Relaxed structures: Pna21 ZnSiN2(010) on Cmc21 Zn2PN3(100)

1 cell of ZnSiN2(010) on 1 of Zn2PN3(100), with [001] along [001]; the film is strained by +4.0% and −2.0% in the plane and −0.7% along its normal. The learned potential PET-MAD placed the film on the substrate, for up to three pairs of terminations. DFT then relaxed up to 6 Å on each side of the interface, with the rest of the substrate held and the rest of the film rigid, and the same atoms of each slab alone.

The interface (48 N, 8 P, 12 Si and 28 Zn atoms), relaxed in r2SCAN+rVV10:
96
Lattice="4.9199 0 0 0 5.4378 0 0 0 50.4" pbc="T T F"
N 1.987 1.644 7.409
N 4.447 3.795 7.41
Zn 0.092 1.952 7.496
Zn 2.554 3.486 7.498
N 4.109 0.652 8.779
P 2.394 0.882 8.76
P 4.854 4.558 8.761
N 1.65 4.788 8.78
N 1.997 1.648 10.138
N 4.457 3.79 10.137
Zn 0.005 1.855 10.361
Zn 2.465 3.583 10.361
Zn 2.457 0.866 11.911
Zn 4.915 4.571 11.911
N 4.45 1.066 12.115
N 1.99 4.371 12.115
P 4.857 1.851 13.459
N 1.639 2.075 13.459
N 4.099 3.363 13.459
P 2.397 3.587 13.459
N 4.45 1.066 14.803
N 1.99 4.371 14.803
Zn 2.459 0.866 14.993
Zn 4.919 4.572 14.993
Zn 4.919 1.853 16.579
Zn 2.459 3.584 16.579
N 1.99 1.653 16.769
N 4.45 3.785 16.769
N 4.099 0.644 18.113
P 2.397 0.868 18.113
P 4.857 4.57 18.113
N 1.639 4.794 18.113
N 1.991 1.662 19.455
N 4.445 3.781 19.459
Zn 0.001 1.853 19.627
Zn 2.454 3.593 19.674
Zn 2.471 0.859 21.214
Zn 4.917 4.55 21.236
N 4.456 1.039 21.371
N 1.984 4.387 21.485
P 4.867 1.795 22.732
N 1.642 2.048 22.709
N 4.105 3.316 22.746
P 2.413 3.535 22.779
N 4.469 0.979 24.049
N 2.03 4.282 24.208
Zn 2.475 0.849 24.284
Zn 0.004 4.513 24.284
N 2.001 1.92 25.807
Si 2.483 3.531 25.823
Zn 0.025 1.797 25.855
N 4.2 3.744 25.948
N 1.743 4.392 27.13
Zn 2.477 0.836 27.374
Si 0.021 4.443 27.356
N 4.485 0.694 27.541
N 4.486 3.424 28.72
Si 0.027 1.718 28.896
Zn 2.456 3.58 28.894
N 1.75 1.66 29.072
N 4.212 1.019 30.303
Zn 0.001 4.527 30.427
Si 2.483 0.947 30.463
N 2.025 4.677 30.609
N 2.026 1.963 31.824
Zn 0.003 1.814 32.013
Si 2.482 3.668 31.987
N 4.21 3.744 32.152
N 1.75 4.377 33.391
Zn 2.466 0.868 33.53
Si 0.022 4.451 33.556
N 4.487 0.72 33.718
N 4.485 3.438 34.927
Si 0.022 1.733 35.089
Zn 2.465 3.587 35.113
N 1.75 1.657 35.251
N 4.21 1.024 36.492
Zn 0.003 4.533 36.63
Si 2.482 0.949 36.655
N 2.025 4.681 36.819
N 2.026 1.963 38.025
Zn 0.002 1.812 38.206
Si 2.483 3.669 38.191
N 4.215 3.738 38.343
N 1.758 4.367 39.601
Zn 2.461 0.855 39.678
Si 0.028 4.439 39.746
N 4.489 0.716 39.898
N 4.481 3.427 41.121
Si 4.919 1.733 41.293
Zn 2.476 3.539 41.392
N 1.732 1.674 41.458
Si 2.557 0.638 42.524
N 4.176 0.989 42.654
Zn 0.096 4.625 42.73
N 1.979 4.618 43.008

The strained slab of Pna21 ZnSiN2(010) alone (24 N, 12 Si and 12 Zn atoms), relaxed in r2SCAN+rVV10:
48
Lattice="4.9199 0 0 0 5.4378 0 0 0 30.72" pbc="T T F"
N 1.991 1.892 6.675
Zn 0.102 1.899 6.949
N 4.182 3.709 7.022
Si 2.565 3.356 7.145
N 1.735 4.389 8.217
Zn 2.475 0.822 8.295
Si 0.003 4.452 8.38
N 4.48 0.709 8.559
N 4.492 3.434 9.778
Si 0.03 1.723 9.931
Zn 2.464 3.578 10
N 1.759 1.649 10.083
N 4.216 1.019 11.337
Si 2.486 0.951 11.49
Zn 0.005 4.531 11.471
N 2.026 4.684 11.659
N 2.03 1.962 12.864
Si 2.487 3.667 13.026
Zn 0.008 1.813 13.052
N 4.215 3.743 13.192
N 1.755 4.375 14.43
Zn 2.471 0.867 14.57
Si 0.027 4.45 14.595
N 4.492 0.719 14.757
N 4.49 3.438 15.966
Si 0.027 1.732 16.128
Zn 2.469 3.586 16.153
N 1.755 1.656 16.29
N 4.214 1.023 17.531
Si 2.486 0.948 17.695
Zn 0.007 4.532 17.669
N 2.029 4.68 17.858
N 2.03 1.962 19.064
Zn 0.007 1.811 19.245
Si 2.488 3.668 19.23
N 4.22 3.737 19.382
N 1.763 4.366 20.64
Zn 2.466 0.854 20.718
Si 0.033 4.439 20.786
N 4.494 0.715 20.937
N 4.486 3.426 22.16
Si 0.004 1.732 22.333
Zn 2.481 3.538 22.431
N 1.737 1.673 22.497
Si 2.561 0.637 23.563
N 4.18 0.988 23.693
Zn 0.101 4.623 23.769
N 1.984 4.617 24.047

The interface (48 N, 8 P, 12 Si and 28 Zn atoms), relaxed in r2SCAN+rVV10:
96
Lattice="4.9199 0 0 0 5.4378 0 0 0 50.4" pbc="T T F"
N 1.987 1.644 7.394
N 4.447 3.795 7.395
Zn 0.092 1.952 7.48
Zn 2.554 3.486 7.483
P 2.394 0.882 8.745
P 4.854 4.558 8.745
N 4.109 0.652 8.763
N 1.65 4.788 8.765
N 1.997 1.648 10.123
N 4.457 3.79 10.122
Zn 0.005 1.855 10.346
Zn 2.465 3.583 10.345
Zn 2.457 0.866 11.895
Zn 4.915 4.571 11.895
N 4.45 1.066 12.099
N 1.99 4.371 12.099
P 4.857 1.851 13.443
N 1.639 2.075 13.443
N 4.099 3.363 13.443
P 2.397 3.587 13.443
N 4.45 1.066 14.787
N 1.99 4.371 14.787
Zn 2.459 0.866 14.977
Zn 4.919 4.572 14.977
Zn 4.919 1.853 16.564
Zn 2.459 3.584 16.564
N 1.99 1.653 16.754
N 4.45 3.785 16.754
N 4.099 0.644 18.098
P 2.397 0.868 18.098
P 4.857 4.57 18.098
N 1.639 4.794 18.098
N 1.984 1.658 19.441
N 4.452 3.778 19.443
Zn 2.461 3.584 19.61
Zn 4.915 1.845 19.659
Zn 2.456 0.887 21.216
Zn 0.012 4.579 21.203
N 2.002 4.401 21.353
N 4.438 1.054 21.471
N 1.641 2.123 22.694
N 4.107 3.395 22.727
P 2.399 3.636 22.714
P 4.88 1.899 22.763
N 2 4.45 24.032
N 4.487 1.159 24.195
Zn 2.476 0.905 24.251
Zn 0.01 4.559 24.294
Si 0.106 1.83 25.811
N 1.779 1.777 25.791
Zn 2.478 3.595 25.827
N 4.481 3.513 25.949
N 4.451 0.769 27.089
Si 0.018 4.524 27.321
Zn 2.461 0.927 27.394
N 1.738 4.455 27.507
N 4.198 3.816 28.724
Zn 4.913 1.884 28.846
Si 2.468 3.739 28.903
N 2.008 2.04 29.077
N 2.017 4.753 30.274
Si 2.474 1.02 30.427
Zn 4.915 4.601 30.45
N 4.205 1.095 30.578
N 1.741 1.724 31.826
Si 0.013 1.798 31.992
Zn 2.457 3.652 31.966
N 4.478 3.505 32.153
N 4.476 0.786 33.362
Zn 2.455 0.934 33.549
Si 0.013 4.518 33.525
N 1.741 4.441 33.686
N 4.2 3.809 34.928
Zn 4.913 1.88 35.065
Si 2.472 3.734 35.091
N 2.015 2.029 35.254
N 2.016 4.748 36.46
Si 2.473 1.015 36.623
Zn 4.914 4.599 36.649
N 4.201 1.091 36.788
N 1.741 1.724 38.027
Zn 2.456 3.646 38.149
Si 0.01 1.797 38.195
N 4.474 3.502 38.345
N 4.479 0.79 39.57
Zn 2.457 0.909 39.703
Si 0.017 4.518 39.708
N 1.752 4.421 39.862
N 4.212 3.828 41.13
Si 2.484 3.744 41.298
Zn 0.003 1.944 41.36
N 1.996 2.054 41.473
Si 2.676 0.877 42.52
N 1.994 4.773 42.602
Zn 0.086 4.87 42.694
N 4.207 1.132 43.026

The strained slab of Pna21 ZnSiN2(010) alone (24 N, 12 Si and 12 Zn atoms), relaxed in r2SCAN+rVV10:
48
Lattice="4.9199 0 0 0 5.4378 0 0 0 30.72" pbc="T T F"
N 1.764 1.682 6.642
Zn 2.543 3.398 6.963
Si 0.226 1.929 7.132
N 4.46 3.469 7.067
N 4.46 0.756 8.188
Zn 2.469 0.866 8.302
Si 0.027 4.504 8.363
N 1.752 4.424 8.539
N 4.213 3.829 9.804
Zn 4.919 1.905 9.96
Si 2.482 3.733 9.958
N 2.023 2.025 10.099
N 2.018 4.749 11.322
Si 2.473 1.016 11.469
Zn 0.001 4.606 11.515
N 4.204 1.092 11.641
N 1.745 1.721 12.88
Si 0.017 1.796 13.045
Zn 2.461 3.65 13.019
N 4.482 3.502 13.207
N 4.48 0.783 14.416
Zn 2.46 0.931 14.602
Si 0.017 4.516 14.578
N 1.745 4.439 14.74
N 4.205 3.807 15.981
Zn 4.918 1.877 16.119
Si 2.477 3.732 16.144
N 2.02 2.026 16.308
N 2.021 4.745 17.514
Si 2.477 1.013 17.677
Zn 4.918 4.597 17.702
N 4.205 1.089 17.842
N 1.745 1.721 19.08
Si 0.014 1.795 19.249
Zn 2.461 3.644 19.203
N 4.479 3.499 19.398
N 4.484 0.788 20.624
Zn 2.461 0.907 20.756
Si 0.022 4.516 20.761
N 1.756 4.419 20.916
N 4.216 3.826 22.184
Zn 0.007 1.942 22.413
Si 2.489 3.741 22.352
N 2 2.052 22.526
Si 2.68 0.874 23.573
N 1.998 4.771 23.656
Zn 0.09 4.868 23.748
N 4.212 1.129 24.08
